Relaxed point defects in Mg2Si (Fm-3m)

Each is one defect in a periodic cell, named by the atoms that it adds and removes. Nearby atoms may have rearranged, and its site needn't be the most stable one. Unless it was free, the lattice is the bulk crystal's, which may come from another functional.

One interstitial Ag atom (AgMg72Si36, charge +1), relaxed in r2SCAN:
109
Lattice="0 -6.3377 12.6755 12.6755 0 6.3377 -6.3377 12.6755 0" pbc="T T T"
Mg 1.586 1.583 1.588
Mg -1.588 4.747 1.584
Mg -1.573 7.915 1.599
Mg -4.761 11.1 1.597
Si 3.171 -0.004 3.17
Si 0.002 3.171 3.17
Si -3.168 6.337 3.168
Si -0.004 9.507 3.168
Mg -1.577 1.574 4.738
Mg -1.573 4.764 4.739
Mg 1.589 7.931 4.746
Mg 1.591 -1.595 4.75
Mg 1.59 1.585 4.75
Mg 4.756 1.576 4.758
Mg 7.924 1.578 4.758
Mg 4.751 4.748 4.754
Mg 1.589 4.752 4.753
Mg -4.75 7.925 4.753
Mg -1.588 7.927 4.751
Mg 4.742 7.909 4.762
Mg -1.58 11.092 4.76
Mg 1.579 11.092 4.754
Si 0.011 -0.014 6.324
Si 6.338 -0.001 6.337
Si -3.168 3.17 6.343
Si 3.167 3.164 6.342
Si 9.507 3.171 6.333
Si 0.011 6.352 6.324
Si -3.17 9.503 6.342
Si 3.171 9.51 6.334
Si 12.665 0.011 6.35
Si 6.326 6.324 6.35
Mg 1.591 -1.585 7.924
Mg 4.752 -1.579 7.917
Mg 7.919 -1.577 7.917
Mg -1.53 1.531 7.865
Mg 1.595 1.572 7.911
Mg 4.759 1.581 7.921
Mg 7.918 1.582 7.915
Mg 11.085 1.593 7.924
Mg 4.748 4.743 7.929
Mg 7.925 4.747 7.924
Mg -1.534 4.807 7.865
Mg 1.594 4.765 7.913
Mg -4.763 7.933 7.913
Mg -1.575 7.938 7.913
Mg 1.587 7.926 7.92
Mg 4.748 7.923 7.923
Mg 7.91 7.91 7.935
Mg 4.747 11.09 7.924
Si 0 -3.169 9.506
Si 6.333 -3.168 9.502
Si 3.166 0.006 9.506
Si 9.504 0.004 9.504
Ag -3.155 3.161 9.509
Si -0.013 3.169 9.508
Si 6.341 3.168 9.507
Si -3.168 6.329 9.506
Si 3.164 6.335 9.506
Si 6.335 9.503 9.506
Mg 1.576 -4.741 11.1
Mg -1.574 -1.598 11.1
Mg 1.588 -1.588 11.088
Mg 4.746 -1.585 11.083
Mg 7.922 -1.588 11.084
Mg 11.089 -1.585 11.086
Mg -1.533 1.526 11.148
Mg 1.596 1.574 11.102
Mg 4.75 1.585 11.083
Mg 7.913 1.578 11.076
Mg -4.806 4.802 11.143
Mg -1.534 4.81 11.148
Mg 1.594 4.763 11.102
Mg 4.752 4.752 11.087
Mg 7.911 4.759 11.077
Mg -1.576 7.933 11.098
Mg 1.585 7.929 11.09
Mg 4.746 7.923 11.087
Si 3.168 -3.173 12.673
Si 9.507 -3.165 12.677
Si 0.012 -0.014 12.688
Si 6.326 -0.013 12.662
Si -3.17 3.165 12.669
Si 3.169 3.168 12.675
Si 0.012 6.35 12.689
Si 6.327 6.349 12.664
Mg 11.1 -1.599 14.25
Mg 7.87 1.531 14.204
Mg 4.742 1.573 14.248
Mg 4.74 4.762 14.248
Mg 7.873 4.807 14.207
Mg 7.93 -4.753 14.267
Mg 4.753 -4.75 14.266
Mg 1.592 -1.588 14.265
Mg 4.752 -1.592 14.26
Mg 7.914 -1.595 14.253
Mg 1.586 1.584 14.264
Mg -1.576 4.759 14.274
Mg 1.588 4.751 14.267
Mg 4.75 7.923 14.263
Si 6.342 -3.171 15.847
Si 3.173 0.001 15.844
Si 9.507 0.009 15.845
Si 6.346 3.168 15.842
Si 3.171 6.331 15.845
Mg 11.085 -4.755 17.426
Mg 7.912 -1.601 17.437
Mg 4.742 4.764 17.439
Mg 7.869 1.531 17.483

One interstitial Ag atom (AgMg72Si36, charge -1), relaxed in r2SCAN:
109
Lattice="0 -6.3377 12.6755 12.6755 0 6.3377 -6.3377 12.6755 0" pbc="T T T"
Si -0.003 0.006 0.006
Mg 1.59 1.583 1.585
Mg -1.586 4.744 1.591
Mg -1.585 7.928 1.601
Mg -4.745 11.089 1.595
Si 3.173 0.006 3.17
Si 0.002 3.164 3.169
Si -3.169 6.337 3.168
Si 3.167 6.333 3.171
Si 0.01 9.511 3.172
Mg 1.589 -1.591 4.742
Mg -1.592 1.585 4.74
Mg 1.586 1.59 4.749
Mg 4.751 1.585 4.748
Mg 1.582 4.747 4.748
Mg -1.596 4.753 4.738
Mg -4.752 7.93 4.746
Mg -1.589 7.923 4.744
Mg 1.588 7.932 4.748
Mg 4.743 7.92 4.748
Mg -1.586 11.094 4.749
Mg 7.925 1.593 4.753
Mg 4.752 4.756 4.751
Mg 1.586 11.089 4.752
Si 0.005 -0.008 6.33
Si 6.338 0 6.337
Si 3.17 3.169 6.335
Si 9.509 3.165 6.348
Si 0.004 6.345 6.325
Si 6.334 6.331 6.349
Si -3.171 9.509 6.327
Si 3.168 9.506 6.341
Mg 1.587 -1.588 7.926
Mg 4.751 -1.594 7.921
Mg 7.925 -1.586 7.927
Mg -1.553 1.556 7.894
Mg 1.594 1.58 7.925
Mg 4.752 1.586 7.923
Mg 7.924 1.58 7.927
Mg 11.088 1.589 7.931
Mg 4.75 4.743 7.927
Mg -1.555 4.779 7.89
Mg 1.593 4.755 7.927
Mg 7.927 4.751 7.931
Mg -4.745 7.931 7.925
Mg -1.587 7.938 7.923
Mg 1.585 7.919 7.923
Mg 4.756 7.928 7.927
Mg 7.934 7.922 7.936
Mg 4.753 11.085 7.925
Si 0 -3.17 9.506
Si 3.169 -0.008 9.505
Si 9.503 -0.007 9.505
Ag -3.159 3.165 9.51
Si 0.029 3.167 9.512
Si 6.328 3.164 9.502
Si 3.171 6.341 9.504
Si -3.165 6.365 9.502
Si 0.006 9.502 9.506
Si 6.336 9.509 9.506
Mg 1.591 -4.737 11.083
Mg -1.592 -1.595 11.088
Mg 1.587 -1.594 11.086
Mg 4.748 -1.592 11.084
Mg 7.923 -1.594 11.087
Mg 11.086 -1.585 11.089
Mg -1.551 1.547 11.121
Mg 1.595 1.59 11.087
Mg 4.749 1.581 11.084
Mg 7.921 1.593 11.079
Mg 1.595 4.746 11.086
Mg 7.924 4.745 11.075
Mg -4.783 4.778 11.114
Mg -1.552 4.787 11.119
Mg 4.752 4.755 11.087
Mg -1.589 7.929 11.083
Mg 1.587 7.929 11.088
Mg 4.747 7.927 11.08
Si 9.498 3.175 12.649
Si 3.172 -3.171 12.678
Si 9.504 -3.168 12.672
Si 0.011 -0.013 12.688
Si 6.328 -0.009 12.665
Si -3.159 3.161 12.7
Si 3.169 3.168 12.675
Si 0.011 6.346 12.686
Si 6.329 6.348 12.664
Mg 7.891 1.555 14.234
Mg 7.893 4.785 14.234
Mg 4.753 -4.745 14.263
Mg 7.929 -4.746 14.267
Mg 1.593 -1.591 14.271
Mg 4.752 -1.592 14.262
Mg 7.927 -1.59 14.268
Mg 11.085 -1.602 14.267
Mg 1.587 1.582 14.264
Mg 4.742 1.591 14.264
Mg -1.583 4.744 14.272
Mg 4.743 4.747 14.263
Mg 1.59 4.756 14.266
Mg 4.752 7.931 14.264
Si 6.332 -3.165 15.844
Si 9.504 -0.026 15.849
Si 6.306 3.17 15.839
Si 3.169 6.345 15.845
Mg 11.09 -4.751 17.424
Mg 7.925 -1.599 17.427
Mg 4.743 4.757 17.425
Mg 7.891 1.561 17.458

One interstitial Ag atom (AgMg72Si36, atomic moments summing to 0.2 μB), relaxed in r2SCAN:
109
Lattice="0 -6.3377 12.6755 12.6755 0 6.3377 -6.3377 12.6755 0" pbc="T T T"
Si -0.006 0.008 0.009
Mg 1.588 1.584 1.588
Mg -1.588 4.745 1.591
Mg -1.581 7.923 1.602
Mg -4.751 11.092 1.597
Si 3.173 0.002 3.17
Si 0.003 3.167 3.17
Si -3.168 6.337 3.168
Si 3.17 6.335 3.171
Si 0.004 9.509 3.17
Mg 1.591 -1.593 4.745
Mg -1.586 1.581 4.739
Mg 1.589 1.587 4.749
Mg 1.586 4.749 4.749
Mg -1.586 4.756 4.738
Mg -4.749 7.928 4.747
Mg -1.589 7.926 4.745
Mg 1.589 7.931 4.746
Mg 4.753 1.582 4.752
Mg 7.925 1.588 4.755
Mg 4.752 4.751 4.752
Mg 4.742 7.916 4.753
Mg -1.584 11.092 4.753
Mg 1.584 11.09 4.752
Si 0.007 -0.011 6.328
Si 6.339 -0.001 6.337
Si 3.168 3.167 6.339
Si 9.508 3.168 6.343
Si 0.006 6.347 6.326
Si 6.332 6.328 6.349
Si -3.17 9.506 6.333
Si 3.169 9.507 6.338
Mg 1.59 -1.589 7.926
Mg 4.751 -1.589 7.921
Mg 7.923 -1.583 7.924
Mg -1.543 1.545 7.882
Mg 1.596 1.577 7.92
Mg 4.754 1.584 7.924
Mg 7.922 1.583 7.923
Mg 11.086 1.591 7.929
Mg 4.749 4.743 7.929
Mg 7.927 4.748 7.93
Mg -1.545 4.791 7.881
Mg 1.594 4.759 7.922
Mg -4.752 7.932 7.921
Mg -1.584 7.938 7.92
Mg 1.586 7.923 7.923
Mg 4.752 7.926 7.926
Mg 7.924 7.918 7.937
Mg 4.749 11.087 7.926
Si 0 -3.17 9.506
Si 3.167 -0.002 9.506
Si 9.503 -0.002 9.505
Ag -3.157 3.162 9.508
Si 0.01 3.168 9.511
Si 6.333 3.165 9.505
Si -3.167 6.346 9.504
Si 3.167 6.339 9.505
Si 0.002 9.503 9.505
Si 6.335 9.507 9.506
Mg 1.585 -4.739 11.09
Mg -1.585 -1.597 11.092
Mg 1.588 -1.593 11.086
Mg 4.747 -1.59 11.083
Mg 7.923 -1.592 11.085
Mg 11.087 -1.586 11.086
Mg -1.543 1.538 11.132
Mg 1.598 1.583 11.093
Mg 4.748 1.583 11.083
Mg 7.919 1.586 11.077
Mg -4.793 4.788 11.126
Mg -1.544 4.796 11.131
Mg 1.597 4.754 11.092
Mg 4.752 4.753 11.085
Mg 7.92 4.751 11.075
Mg -1.584 7.931 11.089
Mg 1.587 7.929 11.088
Mg 4.746 7.926 11.083
Si 3.17 -3.172 12.677
Si 9.506 -3.166 12.674
Si 0.01 -0.013 12.687
Si 6.327 -0.01 12.665
Si -3.164 3.162 12.684
Si 3.169 3.168 12.675
Si 9.502 3.173 12.666
Si 0.011 6.347 12.687
Si 6.329 6.348 12.665
Mg 7.881 1.544 14.221
Mg 7.884 4.794 14.224
Mg 4.752 -4.747 14.265
Mg 7.93 -4.748 14.268
Mg 1.593 -1.59 14.269
Mg 4.751 -1.592 14.263
Mg 7.922 -1.593 14.262
Mg 11.09 -1.601 14.261
Mg 1.587 1.584 14.266
Mg 4.74 1.583 14.259
Mg -1.582 4.75 14.274
Mg 1.59 4.753 14.268
Mg 4.74 4.754 14.258
Mg 4.751 7.928 14.265
Si 6.336 -3.167 15.845
Si 9.505 -0.008 15.847
Si 6.325 3.169 15.839
Si 3.17 6.339 15.846
Mg 11.086 -4.751 17.425
Mg 7.921 -1.601 17.431
Mg 4.742 4.759 17.431
Mg 7.881 1.548 17.468
